Relaxed point defects in PrNdLi2Te4 (P2/m)

Each is one defect in a periodic cell, named by the atoms that it adds and removes. Nearby atoms may have rearranged, and its site needn't be the most stable one. Unless it was free, the lattice is the bulk crystal's, which may come from another functional.

One Te vacancy (Li16Nd8Pr8Te31, charge +2), relaxed in r2SCAN:
63
Lattice="1.3349 8.9945 -7.5156 1.3349 -8.9945 -7.5156 -14.826 0 -0.055" pbc="T T T"
Te -6.837 -0.002 -14.095
Nd -1.466 -0.003 -13.035
Te -3.435 -2.26 -12.12
Te -3.432 2.256 -12.12
Li -5.43 0.005 -11.352
Li 1.699 -2.579 -11.13
Li 1.711 2.591 -11.138
Te -7.496 -2.177 -10.491
Te -7.493 2.174 -10.486
Te 0.123 -0.001 -10.382
Te -0.047 -4.613 -10.314
Te -0.046 4.612 -10.315
Nd -9.373 -4.506 -9.531
Li -1.712 -2.239 -9.539
Li -1.713 2.244 -9.536
Nd -9.371 4.503 -9.532
Nd -9.291 -0.006 -9.159
Te -11.46 -2.239 -8.561
Te -3.995 -0.001 -8.603
Te -11.457 2.239 -8.561
Te -3.99 -4.551 -8.516
Te -3.991 4.551 -8.515
Te -11.411 -6.788 -8.378
Te -11.408 6.782 -8.376
Pr -5.991 -2.29 -7.627
Pr -5.99 2.286 -7.621
Pr -6.082 -6.768 -7.533
Pr 1.332 -4.514 -7.514
Pr 1.31 -0.003 -7.498
Pr 1.327 4.512 -7.51
Pr -6.081 6.765 -7.531
Te -8.099 -4.447 -6.612
Te -0.73 -2.266 -6.621
Te -0.728 2.259 -6.622
Te -8.099 4.443 -6.613
Te -0.663 -6.792 -6.518
Te -8.006 -0.004 -6.481
Te -0.663 6.79 -6.518
Li -10.028 -6.262 -5.733
Nd -2.83 -0.001 -5.692
Li -10.035 6.251 -5.73
Nd -2.784 -4.51 -5.56
Nd -2.783 4.508 -5.559
Li -10.448 -2.27 -5.514
Li -10.454 2.266 -5.509
Te -12.187 -4.535 -4.725
Te -4.761 -2.249 -4.678
Te -12.185 -0.003 -4.73
Te -4.761 2.244 -4.676
Te -12.194 4.528 -4.72
Li -14.119 -2.288 -3.874
Li -14.119 2.285 -3.868
Li -6.727 -4.481 -3.79
Li -6.724 4.476 -3.792
Li -6.672 -0.002 -3.681
Te -8.723 -2.262 -2.951
Te -8.723 2.259 -2.952
Te -1.386 0.001 -2.94
Li -3.25 -2.235 -1.956
Nd -10.687 -0.002 -2.03
Li -3.248 2.238 -1.952
Te -5.327 -0.001 -0.966
Pr -0.141 -0.004 -0.302

One Pr vacancy (Li16Nd8Pr7Te32, charge -3), loosely relaxed in r2SCAN:
63
Lattice="1.3349 8.9945 -7.5156 1.3349 -8.9945 -7.5156 -14.826 0 -0.055" pbc="T T T"
Te -6.787 0 -14.102
Nd -1.331 0.002 -13.15
Li -9.265 -2.151 -13.086
Li -9.258 2.145 -13.089
Te -10.885 0.001 -12.24
Te -3.414 -2.224 -12.145
Te -3.416 2.226 -12.146
Li -12.753 -2.111 -11.484
Li -12.752 2.118 -11.477
Li -5.414 0.002 -11.249
Te -7.386 -2.243 -10.479
Te -7.386 2.247 -10.478
Te 0.019 -4.495 -10.353
Te 0.006 0.003 -10.346
Te 0.009 4.5 -10.349
Nd -9.417 -0.001 -9.602
Nd -9.405 -4.531 -9.524
Li -1.735 -2.251 -9.522
Li -1.738 2.257 -9.52
Nd -9.406 4.537 -9.525
Te -11.415 -6.734 -8.475
Te -4.049 -4.481 -8.501
Te -4.019 0.002 -8.517
Te -4.048 4.484 -8.499
Te -11.418 6.736 -8.477
Te -11.428 -2.26 -8.442
Te -11.428 2.265 -8.446
Pr -13.487 -4.61 -7.573
Pr -13.489 0.001 -7.572
Pr -6.073 -6.746 -7.545
Pr -6.073 -2.23 -7.545
Pr -6.071 2.231 -7.544
Pr 1.336 4.613 -7.52
Pr -6.073 6.747 -7.545
Te -0.726 2.262 -6.653
Te -0.736 -6.732 -6.619
Te -8.11 -4.484 -6.597
Te -0.725 -2.264 -6.647
Te -8.139 0.002 -6.578
Te -8.111 4.482 -6.596
Te -0.736 6.737 -6.618
Nd -2.758 -4.531 -5.571
Li -10.425 -2.253 -5.573
Li -10.422 2.253 -5.573
Nd -2.755 4.533 -5.571
Nd -2.744 0.002 -5.495
Te -12.172 -4.493 -4.738
Te -12.161 0.004 -4.743
Te -12.178 4.494 -4.735
Te -4.771 -2.244 -4.614
Te -4.771 2.247 -4.613
Li -6.746 -4.495 -3.788
Li -6.741 -0.001 -3.844
Li -6.747 4.497 -3.788
Li 0.588 -2.123 -3.621
Li 0.602 2.127 -3.62
Te -8.74 -2.222 -2.948
Te -1.265 0.004 -2.855
Te -8.74 2.224 -2.948
Li -2.897 -2.133 -2.005
Li -2.889 2.15 -2.011
Nd -10.829 -0.001 -1.943
Te -5.371 0.001 -0.991

One Nd vacancy (Li16Nd7Pr8Te32, charge -3), relaxed in r2SCAN:
63
Lattice="1.3349 8.9945 -7.5156 1.3349 -8.9945 -7.5156 -14.826 0 -0.055" pbc="T T T"
Pr -12.099 -0.003 -15.009
Te -6.794 0 -14.125
Nd -1.448 -0.001 -13.076
Li -9.173 -2.128 -12.89
Li -9.17 2.127 -12.893
Te -10.892 0.002 -12.213
Te -3.409 -2.252 -12.144
Te -3.408 2.253 -12.145
Li -12.68 -2.113 -11.335
Li -12.672 2.123 -11.329
Li -5.556 -4.419 -11.189
Li -5.676 0.002 -11.168
Li -5.556 4.422 -11.193
Te -7.337 -2.297 -10.504
Te -7.336 2.3 -10.501
Te 0.006 -4.496 -10.36
Te 0.009 4.501 -10.366
Te -0.028 0.007 -10.337
Nd -9.352 -4.379 -9.556
Nd -9.351 4.379 -9.557
Li -1.765 -2.258 -9.516
Li -1.77 2.27 -9.512
Te -11.415 -6.737 -8.503
Te -4.023 -4.476 -8.47
Te -11.436 -2.253 -8.51
Te -4.011 0.003 -8.504
Te -11.435 2.262 -8.506
Te -4.022 4.48 -8.47
Te -11.412 6.739 -8.505
Pr -13.453 -4.474 -7.59
Pr -6.176 -2.172 -7.594
Pr -13.369 0.002 -7.636
Pr -6.179 2.174 -7.593
Pr -13.455 4.479 -7.59
Pr -6.086 -6.722 -7.541
Pr -6.082 6.727 -7.54
Te -0.748 -6.746 -6.634
Te -8.135 -4.476 -6.621
Te -0.709 -2.23 -6.616
Te -0.71 2.229 -6.614
Te -8.133 4.481 -6.621
Te -0.748 6.75 -6.632
Te -8.079 -0.002 -6.434
Li -10.316 -2.178 -5.712
Li -10.333 2.19 -5.701
Nd -2.783 -4.478 -5.571
Nd -2.784 0.001 -5.563
Nd -2.78 4.485 -5.57
Te -12.173 0.002 -4.751
Te -12.166 -4.475 -4.75
Te -12.172 4.479 -4.745
Te -4.748 -2.256 -4.624
Te -4.748 2.256 -4.627
Li -6.75 0 -3.928
Li -14.153 -2.247 -3.804
Li -14.156 2.248 -3.807
Te -8.742 -2.255 -2.927
Te -1.308 0.004 -2.853
Te -8.742 2.26 -2.928
Li -3.049 -2.25 -2.049
Nd -10.708 0.003 -2.018
Li -3.051 2.259 -2.046
Te -5.369 0.004 -0.97

One interstitial Pr atom (Li16Nd8Pr9Te32, charge +3), loosely relaxed in r2SCAN:
65
Lattice="1.3349 8.9945 -7.5156 1.3349 -8.9945 -7.5156 -14.826 0 -0.055" pbc="T T T"
Te -6.559 -0.026 -14.251
Nd -1.365 -0.027 -13.043
Te -10.492 -0.121 -12.398
Te -3.365 -2.283 -12.19
Te -3.358 2.247 -12.194
Li -11.713 2.25 -11.876
Li -5.15 -0.06 -11.259
Li 1.922 -2.442 -11.204
Li 0.72 2.247 -10.564
Te -7.264 -2.221 -10.54
Te -7.247 2.25 -10.379
Te 0.092 -4.594 -10.338
Te -0.095 -0.257 -10.258
Te -0.089 4.753 -10.261
Nd -9.228 -4.473 -9.678
Nd -9.276 -0.047 -9.5
Nd -9.276 4.543 -9.499
Li -1.792 -2.426 -9.436
Li -2.16 2.242 -9.319
Te -11.558 2.251 -8.967
Te -11.335 -6.75 -8.625
Te -11.331 -2.267 -8.58
Te -11.331 6.766 -8.577
Te -3.811 -4.465 -8.522
Te -3.911 0.052 -8.501
Te -3.911 4.442 -8.501
Pr -5.813 -6.745 -7.7
Pr -13.426 -4.48 -7.626
Pr -5.895 -2.198 -7.64
Pr -13.401 -0.032 -7.605
Pr -13.405 4.527 -7.605
Pr -5.89 6.684 -7.642
Pr -5.986 2.251 -7.441
Te -7.901 -4.478 -6.731
Te -0.641 2.243 -6.668
Te -8.059 -0.023 -6.634
Te -8.06 4.514 -6.631
Te -0.596 -2.269 -6.513
Te -0.591 6.761 -6.516
Te -0.433 -6.746 -6.182
Pr -9.869 -6.747 -5.77
Li -10.178 -1.99 -5.725
Li -10.182 6.48 -5.721
Nd -2.672 0.002 -5.552
Nd -2.67 4.495 -5.555
Nd -2.703 -4.476 -5.527
Li -10.233 2.239 -5.482
Te -11.831 -4.374 -4.885
Te -12.078 0.051 -4.812
Te -12.073 4.439 -4.817
Te -4.699 -2.217 -4.675
Te -4.653 2.248 -4.601
Li 0.667 2.247 -3.946
Li -6.611 -0.025 -3.842
Li -6.611 4.52 -3.845
Li -6.481 -4.431 -3.736
Li 0.588 -2.053 -3.688
Te -8.597 -2.277 -3.022
Te -8.584 2.248 -3.045
Te -1.246 0.095 -2.821
Nd -10.562 -0.027 -2.164
Li -3.107 2.247 -2.057
Li -3.124 -2.072 -1.922
Te -5.143 -0.032 -1.002
Pr -14.764 -0.02 -0.107

One interstitial Nd atom (Li16Nd9Pr8Te32, charge +3), loosely relaxed in r2SCAN:
65
Lattice="1.3349 8.9945 -7.5156 1.3349 -8.9945 -7.5156 -14.826 0 -0.055" pbc="T T T"
Te -6.571 -0.016 -14.243
Nd -1.362 -0.032 -13.042
Te -10.476 -0.119 -12.409
Te -3.365 -2.285 -12.188
Te -3.354 2.246 -12.189
Li -11.695 2.25 -11.865
Li -5.159 -0.057 -11.263
Li 1.916 -2.449 -11.2
Li 0.72 2.245 -10.592
Te -7.261 -2.226 -10.535
Te -7.247 2.248 -10.399
Te 0.09 -4.598 -10.333
Te -0.101 -0.255 -10.251
Te -0.095 4.75 -10.253
Nd -9.225 -4.475 -9.682
Nd -9.271 -0.045 -9.511
Nd -9.273 4.54 -9.51
Li -1.801 -2.427 -9.432
Li -2.155 2.239 -9.321
Te -11.562 2.245 -8.973
Te -11.326 -6.749 -8.612
Te -11.331 -2.261 -8.587
Te -11.335 6.763 -8.581
Te -3.815 -4.467 -8.518
Te -3.917 0.046 -8.5
Te -3.914 4.448 -8.503
Pr -5.816 -6.749 -7.698
Pr -13.429 -4.477 -7.62
Pr -5.895 -2.196 -7.638
Pr -13.405 -0.032 -7.604
Pr -13.406 4.524 -7.604
Pr -5.897 6.695 -7.635
Pr -5.985 2.246 -7.451
Te -7.902 -4.481 -6.729
Te -0.64 2.244 -6.668
Te -8.06 -0.02 -6.639
Te -8.06 4.512 -6.634
Te -0.589 -2.265 -6.512
Te -0.588 6.756 -6.514
Te -0.424 -6.747 -6.167
Nd -9.866 -6.744 -5.769
Li -10.171 -1.984 -5.724
Li -10.175 6.476 -5.721
Nd -2.671 0.001 -5.555
Nd -2.669 4.493 -5.555
Nd -2.698 -4.47 -5.527
Li -10.226 2.24 -5.479
Te -11.814 -4.377 -4.893
Te -12.078 0.053 -4.81
Te -12.074 4.438 -4.817
Te -4.701 -2.217 -4.672
Te -4.656 2.248 -4.61
Li 0.666 2.247 -3.944
Li -6.609 -0.019 -3.844
Li -6.608 4.515 -3.845
Li -6.491 -4.437 -3.738
Li 0.582 -2.045 -3.682
Te -8.593 -2.271 -3.02
Te -8.581 2.248 -3.043
Te -1.247 0.101 -2.815
Nd -10.558 -0.026 -2.162
Li -3.126 2.248 -2.064
Li -3.13 -2.068 -1.92
Te -5.147 -0.033 -0.998
Pr -14.765 -0.022 -0.102

Te in place of one Li atom (Li15Nd8Pr8Te33, charge +1), loosely relaxed in r2SCAN:
64
Lattice="1.3349 8.9945 -7.5156 1.3349 -8.9945 -7.5156 -14.826 0 -0.055" pbc="T T T"
Pr 2.604 0.143 -14.876
Te -6.829 0.014 -14.064
Nd -1.492 0.084 -13.208
Te -10.381 -0.177 -12.304
Te -3.398 -2.167 -12.121
Te -3.434 2.282 -12.118
Te -12.592 1.38 -11.809
Li -5.46 -4.456 -11.253
Li 1.963 -2.608 -11.313
Li -5.413 0.022 -11.27
Te 0.18 -0.07 -10.461
Te 0.025 -4.48 -10.396
Te -7.425 -2.196 -10.443
Te -7.404 2.29 -10.435
Te 0.016 4.511 -10.394
Nd -9.391 -4.458 -9.534
Li -1.86 2.463 -9.474
Nd -9.401 4.533 -9.504
Li -2.101 -2.716 -9.425
Nd -9.322 0.066 -9.318
Te -11.472 -2.193 -8.55
Te -11.451 -6.701 -8.453
Te -4.148 -4.469 -8.518
Te -3.964 0.01 -8.482
Te -4.007 4.561 -8.495
Te -11.458 6.788 -8.432
Te -11.38 2.293 -8.314
Pr -6.001 2.278 -7.567
Pr 1.311 4.534 -7.562
Pr -6.142 -6.707 -7.517
Pr 1.3 -4.447 -7.501
Pr -6.068 -2.201 -7.522
Pr -6.1 6.766 -7.513
Pr -13.445 0.054 -7.442
Te -1.042 -6.592 -7.096
Te -0.78 -2.186 -6.713
Te -8.172 -4.434 -6.577
Te -0.756 2.271 -6.64
Te -8.096 4.47 -6.573
Te -0.711 6.792 -6.568
Te -8.084 0.048 -6.502
Li -10.181 6.157 -5.753
Li -10.123 -6.488 -5.689
Nd -2.81 -4.448 -5.565
Li -10.341 -2.285 -5.604
Nd -2.794 4.555 -5.562
Nd -2.776 0.026 -5.49
Li -10.452 2.195 -5.524
Te -12.164 -4.532 -4.752
Te -12.175 -0.072 -4.692
Te -12.22 4.438 -4.722
Te -4.782 -2.203 -4.597
Te -4.762 2.298 -4.611
Li -6.758 -4.447 -3.753
Li 0.629 -2.298 -3.697
Li -6.751 0.02 -3.729
Li 0.625 2.193 -3.726
Te -8.76 -2.221 -2.919
Te -8.77 2.27 -2.928
Te -1.269 -0.021 -2.813
Li -3.029 2.239 -2.305
Li -3.044 -2.263 -2.041
Nd -10.736 0.027 -1.959
Te -5.448 0.018 -1.001

Te in place of one Li atom (Li15Nd8Pr8Te33, charge +3), relaxed in r2SCAN:
64
Lattice="1.3349 8.9945 -7.5156 1.3349 -8.9945 -7.5156 -14.826 0 -0.055" pbc="T T T"
Te -6.844 -0.052 -14.088
Nd -1.528 -0.044 -13.074
Te -10.9 0.081 -12.257
Te -3.449 -2.277 -12.12
Te -3.434 2.236 -12.094
Li 2.004 -2.354 -11.278
Li -5.412 -0.007 -11.31
Te 2.003 2.24 -11.282
Li -5.41 4.487 -11.307
Te -7.375 -2.275 -10.501
Te -7.388 2.241 -10.525
Te 0.091 0.076 -10.366
Te 0.082 4.417 -10.364
Te -0.056 -4.521 -10.338
Nd -9.351 -4.511 -9.519
Nd -9.294 -0.039 -9.546
Nd -9.292 4.522 -9.549
Li -2.106 -2.596 -9.352
Li -1.899 2.25 -9.429
Te -11.479 2.246 -8.634
Te -11.439 -6.748 -8.509
Te -4.034 -4.565 -8.464
Te -11.417 -2.24 -8.496
Te -3.98 -0.05 -8.53
Te -3.981 4.531 -8.529
Te -11.412 6.726 -8.485
Pr -6.004 2.238 -7.651
Pr 1.34 -4.465 -7.633
Pr -6.078 -2.26 -7.551
Pr -6.073 6.741 -7.55
Pr -6.152 -6.755 -7.458
Pr -13.498 -0.04 -7.472
Pr -13.5 4.53 -7.471
Te -8.178 -4.463 -6.573
Te -0.742 -2.268 -6.619
Te -8.124 0.051 -6.64
Te -0.72 2.241 -6.589
Te -8.12 4.43 -6.638
Te -0.737 6.754 -6.609
Te -0.679 -6.749 -6.468
Li -10.06 -1.928 -5.754
Li -10.058 6.39 -5.751
Li -10.25 -6.739 -5.676
Nd -2.867 -4.467 -5.555
Nd -2.803 -0.006 -5.586
Nd -2.8 4.489 -5.582
Li -10.22 2.237 -5.348
Te -12.1 0.008 -4.757
Te -12.105 4.467 -4.756
Te -12.251 -4.573 -4.737
Te -4.802 2.239 -4.679
Te -4.786 -2.234 -4.602
Li 0.665 -2.161 -3.773
Li -6.745 0.025 -3.79
Li 0.668 2.245 -3.765
Li -6.746 4.456 -3.793
Te -8.706 -2.234 -2.984
Te -8.687 2.238 -2.909
Te -1.387 0.018 -2.84
Li -3.271 2.238 -2.24
Nd -10.688 -0.001 -2.004
Li -3.417 -1.934 -1.842
Te -5.365 0.047 -0.951
Pr 0.005 -0.043 -0.119

Te in place of one Li atom (Li15Nd8Pr8Te33, charge -1), relaxed in r2SCAN:
64
Lattice="1.3349 8.9945 -7.5156 1.3349 -8.9945 -7.5156 -14.826 0 -0.055" pbc="T T T"
Pr -12.06 -0.001 -15.073
Te -6.76 -0.055 -14.157
Nd -1.412 -0.044 -13.089
Te -10.853 -0.432 -12.253
Te -10.808 2.876 -12.304
Te -3.399 -2.292 -12.141
Te -3.387 2.218 -12.147
Li -5.399 -0.031 -11.342
Li -5.354 -4.536 -11.245
Li 1.96 -2.389 -11.24
Li 1.576 2.167 -11.091
Te -7.319 -2.296 -10.512
Te -7.222 2.192 -10.468
Te 0.062 -4.518 -10.252
Te -0.028 -0.052 -10.318
Te -0.016 4.451 -10.332
Nd -9.359 4.404 -9.825
Nd -9.32 -4.531 -9.553
Nd -9.292 0.001 -9.646
Li -1.798 -2.318 -9.487
Li -1.857 2.191 -9.446
Te -11.434 -6.796 -8.734
Te -11.368 -2.268 -8.573
Te -3.994 -4.546 -8.511
Te -3.959 -0.006 -8.488
Te -11.377 2.199 -8.458
Te -11.376 6.716 -8.485
Te -3.925 4.476 -8.449
Pr -6.017 -2.268 -7.591
Pr -13.426 -0.064 -7.572
Pr -13.415 4.474 -7.564
Pr -6.05 6.688 -7.56
Pr -6.078 -6.781 -7.53
Pr -6.014 2.261 -7.55
Pr -13.303 -4.584 -7.385
Te -8.166 4.459 -6.755
Te -0.772 -6.797 -6.68
Te -0.738 -2.284 -6.66
Te -8.072 -0.007 -6.669
Te -8.107 -4.483 -6.63
Te -0.67 2.213 -6.595
Te -0.698 6.711 -6.625
Li -9.972 -1.97 -5.865
Li -10.253 2.355 -5.675
Li -10.255 6.584 -5.7
Nd -2.743 -4.53 -5.599
Nd -2.729 -0.039 -5.557
Nd -2.69 4.472 -5.467
Te -12.044 0.196 -4.808
Te -12.108 4.468 -4.765
Te -12.229 -3.233 -4.72
Te -4.729 -2.289 -4.642
Te -4.708 2.219 -4.612
Li -6.738 -4.537 -3.832
Li -14.138 2.303 -3.82
Li -6.676 -0.042 -3.694
Li 0.229 -2.236 -3.529
Te -8.619 -2.267 -2.982
Te -8.647 2.224 -2.969
Te -1.365 -0.038 -2.788
Nd -10.646 -0.041 -2.043
Li -3.124 2.256 -1.993
Li -3.185 -2.284 -1.937
Te -5.341 -0.028 -0.973

Te in place of one Li atom (Li15Nd8Pr8Te33, charge +2, atomic moments summing to 0.6 μB), relaxed in r2SCAN:
64
Lattice="1.3349 8.9945 -7.5156 1.3349 -8.9945 -7.5156 -14.826 0 -0.055" pbc="T T T"
Te -6.832 -0.034 -14.087
Nd -1.501 -0.012 -13.127
Li -8.964 2.247 -13.146
Te -10.92 0.098 -12.23
Te -3.422 -2.251 -12.134
Te -3.428 2.242 -12.132
Li -12.822 -2.269 -11.326
Li -5.406 0 -11.305
Te 1.992 2.262 -11.282
Li -5.403 4.484 -11.3
Te -7.403 -2.246 -10.493
Te -7.395 2.244 -10.495
Te 0.01 -4.468 -10.4
Te 0.073 0.091 -10.381
Te 0.06 4.446 -10.382
Nd -9.36 -4.503 -9.511
Nd -9.326 -0.012 -9.494
Li -1.852 2.25 -9.477
Nd -9.33 4.498 -9.493
Li -2.053 -2.615 -9.4
Te -11.43 -6.751 -8.486
Te -4.063 -4.533 -8.511
Te -11.414 -2.243 -8.457
Te -3.986 -0.034 -8.532
Te -3.987 4.52 -8.528
Te -11.407 6.734 -8.433
Te -11.328 2.244 -8.284
Pr 1.313 -4.497 -7.616
Pr -6.076 -2.256 -7.558
Pr -6.006 2.239 -7.604
Pr -6.074 6.739 -7.551
Pr -6.137 -6.755 -7.506
Pr -13.466 -0.015 -7.489
Pr -13.469 4.507 -7.489
Te -0.838 -6.755 -6.828
Te -0.749 -2.263 -6.658
Te -8.163 -4.476 -6.57
Te -8.096 0.021 -6.595
Te -0.722 2.24 -6.608
Te -8.088 4.454 -6.594
Te -0.738 6.753 -6.637
Li -10.083 -1.928 -5.718
Li -10.085 6.364 -5.708
Nd -2.836 -4.5 -5.611
Nd -2.8 -0.007 -5.591
Nd -2.797 4.496 -5.592
Li -10.42 2.226 -5.415
Te -12.248 -4.565 -4.709
Te -12.168 -0.053 -4.705
Te -12.172 4.515 -4.704
Te -4.761 -2.258 -4.625
Te -4.765 2.243 -4.649
Li 0.668 -2.232 -3.771
Li -6.736 0.009 -3.778
Li -14.145 2.237 -3.824
Li -6.738 4.469 -3.794
Te -8.733 -2.261 -2.968
Te -1.32 -0.037 -2.892
Te -8.726 2.236 -2.946
Li -3.095 2.217 -2.175
Nd -10.699 -0.012 -1.993
Li -3.373 -1.954 -1.888
Te -5.395 0.02 -0.997
Pr -0.025 -0.016 -0.105

Te in place of one Pr atom (Li16Nd8Pr7Te33, charge -1), loosely relaxed in r2SCAN:
64
Lattice="1.3349 8.9945 -7.5156 1.3349 -8.9945 -7.5156 -14.826 0 -0.055" pbc="T T T"
Te -6.757 -0.003 -14.106
Nd -1.252 -0.005 -13.243
Li -9.138 -2.185 -13.125
Li -9.125 2.2 -13.103
Te -10.779 0.006 -12.308
Te -3.359 -2.187 -12.156
Te -3.356 2.182 -12.156
Li -5.403 0.008 -11.393
Li -12.544 -1.969 -11.273
Li -12.534 1.99 -11.266
Te -7.344 -2.268 -10.517
Te -7.352 2.27 -10.509
Te -0.051 -4.601 -10.29
Te 0.043 0.014 -10.344
Te -0.063 4.634 -10.277
Nd -9.369 -0.006 -9.672
Li -2.058 -6.531 -9.51
Nd -9.372 -4.55 -9.548
Li -1.652 -2.235 -9.544
Li -1.666 2.26 -9.544
Nd -9.369 4.546 -9.544
Li -2.109 6.567 -9.542
Te -11.397 -6.713 -8.471
Te -3.994 -4.487 -8.479
Te -11.38 -2.22 -8.484
Te -4.03 0.003 -8.539
Te -11.38 2.228 -8.482
Te -3.993 4.484 -8.468
Te -11.4 6.717 -8.474
Pr -13.395 -4.496 -7.608
Pr -6.111 -2.252 -7.6
Pr -13.485 -0.004 -7.576
Pr -6.118 2.25 -7.594
Pr -13.411 4.493 -7.598
Pr -6.054 -6.761 -7.541
Pr -6.054 6.758 -7.537
Te -8.078 -4.507 -6.605
Te -8.134 -0.004 -6.636
Te -8.086 4.509 -6.606
Te -0.717 -2.222 -6.542
Te -0.706 2.215 -6.52
Te -0.594 -6.481 -6.238
Te -0.582 6.475 -6.214
Nd -2.857 0 -5.693
Nd -2.851 -4.443 -5.5
Li -10.346 -2.199 -5.533
Li -10.351 2.214 -5.541
Nd -2.845 4.442 -5.499
Te -12.091 4.466 -4.764
Te -12.097 -4.463 -4.746
Te -12.144 -0.001 -4.74
Te -4.83 -2.196 -4.642
Te -4.828 2.198 -4.641
Li -6.878 0.008 -3.905
Li -6.814 -4.53 -3.844
Li -6.805 4.502 -3.838
Li -13.929 -2.368 -3.686
Li -13.902 2.373 -3.685
Te -8.709 -2.206 -2.941
Te -1.218 0.027 -2.92
Te -8.704 2.203 -2.941
Nd -10.823 0.009 -1.95
Te -5.325 -0.007 -1.04
Te -1.321 -0.027 -0.196

Te in place of one Pr atom (Li16Nd8Pr7Te33, charge -3), loosely relaxed in r2SCAN:
64
Lattice="1.3349 8.9945 -7.5156 1.3349 -8.9945 -7.5156 -14.826 0 -0.055" pbc="T T T"
Te -6.751 0.071 -14.092
Nd -1.378 0.029 -13.128
Li -9.19 2.083 -13.132
Li -9.451 -2.209 -12.474
Te -10.929 0.049 -12.188
Te -3.455 2.257 -12.164
Te -3.453 -2.211 -12.139
Li 1.984 -2.069 -11.391
Li -5.406 -0.032 -11.392
Li 2.012 2.122 -11.339
Te -7.439 -2.253 -10.465
Te -7.317 2.159 -10.504
Te -0.046 -4.415 -10.32
Te -0.031 0.028 -10.326
Te -0.084 4.493 -10.34
Nd -9.243 4.403 -9.609
Nd -9.44 -4.56 -9.517
Li -1.771 -2.189 -9.526
Nd -9.448 0.012 -9.538
Li -1.761 2.277 -9.527
Li -1.795 -6.546 -9.328
Te -4.034 -4.471 -8.51
Te -3.987 -0.042 -8.52
Te -11.435 2.328 -8.477
Te -4.048 4.52 -8.513
Te -11.441 -6.667 -8.416
Te -11.452 -2.227 -8.425
Pr -13.426 4.865 -7.67
Te -10.618 6.369 -7.668
Pr -6.104 -6.747 -7.607
Pr -13.481 0.096 -7.566
Pr -6.012 2.191 -7.599
Pr 1.313 -4.578 -7.521
Pr -6.108 -2.244 -7.542
Pr -6.119 6.762 -7.543
Te -0.711 2.344 -6.655
Te -0.747 -6.704 -6.554
Te -8.122 -4.485 -6.59
Te -0.696 -2.222 -6.576
Te -8.114 0.012 -6.584
Te -7.97 4.354 -6.538
Te -0.84 6.76 -6.55
Nd -2.778 -4.521 -5.558
Li -10.384 -2.189 -5.591
Nd -2.731 0.043 -5.59
Li -10.431 2.352 -5.579
Nd -2.783 4.531 -5.565
Te -12.109 0.086 -4.808
Te -12.15 -4.461 -4.711
Te -12.343 4.443 -4.659
Te -4.763 -2.198 -4.642
Te -4.778 2.236 -4.618
Li -14.083 -2.431 -4.085
Li -6.698 -4.439 -3.843
Li -6.785 0.039 -3.847
Li -6.714 4.425 -3.817
Li 0.562 2.307 -3.624
Te -8.755 -2.192 -2.957
Te -8.846 2.168 -2.932
Te -1.543 0.25 -2.809
Li -3.066 -2.128 -1.96
Nd -11.05 -0.109 -1.888
Te -14.113 -1.254 -1.542
Te -5.39 0 -0.987

Te in place of one Pr atom (Li16Nd8Pr7Te33, charge -2, atomic moments summing to 0.6 μB), relaxed in r2SCAN:
64
Lattice="1.3349 8.9945 -7.5156 1.3349 -8.9945 -7.5156 -14.826 0 -0.055" pbc="T T T"
Te -6.738 0.068 -14.078
Nd -1.352 0.043 -13.139
Li -9.202 2.038 -13.09
Li -9.45 -2.197 -12.481
Te -3.414 -2.198 -12.158
Te -10.947 0.038 -12.151
Te -3.45 2.253 -12.174
Li 1.959 -2.085 -11.364
Li -5.394 -0.004 -11.425
Li 1.959 2.098 -11.368
Te -7.422 -2.249 -10.469
Te -7.307 2.18 -10.49
Te -0.019 -4.385 -10.327
Te -0.033 0.012 -10.317
Te -0.143 4.402 -10.313
Nd -9.241 4.412 -9.58
Nd -9.425 -4.545 -9.501
Li -1.804 -2.213 -9.542
Nd -9.418 0.018 -9.531
Li -1.859 2.187 -9.501
Li -1.854 -6.448 -9.295
Te -4.029 -4.451 -8.527
Te -3.977 -0.019 -8.528
Te -4.028 4.535 -8.519
Te -11.438 -6.674 -8.406
Te -11.419 -2.225 -8.386
Te -11.399 2.312 -8.4
Pr -13.427 4.78 -7.665
Te -10.741 6.437 -7.728
Pr -6.096 -6.727 -7.602
Pr -13.473 0.076 -7.581
Pr -6.009 2.226 -7.576
Pr 1.331 -4.563 -7.52
Pr -6.105 -2.229 -7.538
Pr -6.084 6.777 -7.549
Te -0.74 -6.691 -6.566
Te -8.104 -4.47 -6.58
Te -8.099 0.03 -6.564
Te -0.679 2.333 -6.63
Te -0.737 6.799 -6.613
Te -0.682 -2.22 -6.537
Te -8 4.416 -6.545
Nd -2.796 -4.511 -5.583
Nd -2.739 0.053 -5.616
Nd -2.734 4.571 -5.594
Li -10.415 -2.255 -5.533
Li -10.345 2.468 -5.543
Te -12.111 0.068 -4.758
Te -12.148 -4.521 -4.692
Te -12.318 4.448 -4.659
Te -4.754 -2.185 -4.641
Te -4.727 2.273 -4.623
Li 0.452 -2.973 -4.022
Li -6.709 -4.438 -3.854
Li -6.765 0.024 -3.843
Li -6.685 4.496 -3.836
Li 0.554 2.394 -3.599
Te -8.756 -2.191 -2.946
Te -8.821 2.188 -2.941
Te -1.576 0.286 -2.758
Li -3.166 -2.175 -1.938
Te -14.075 -1.211 -1.93
Nd -10.96 -0.036 -1.867
Te -5.374 0.021 -0.993
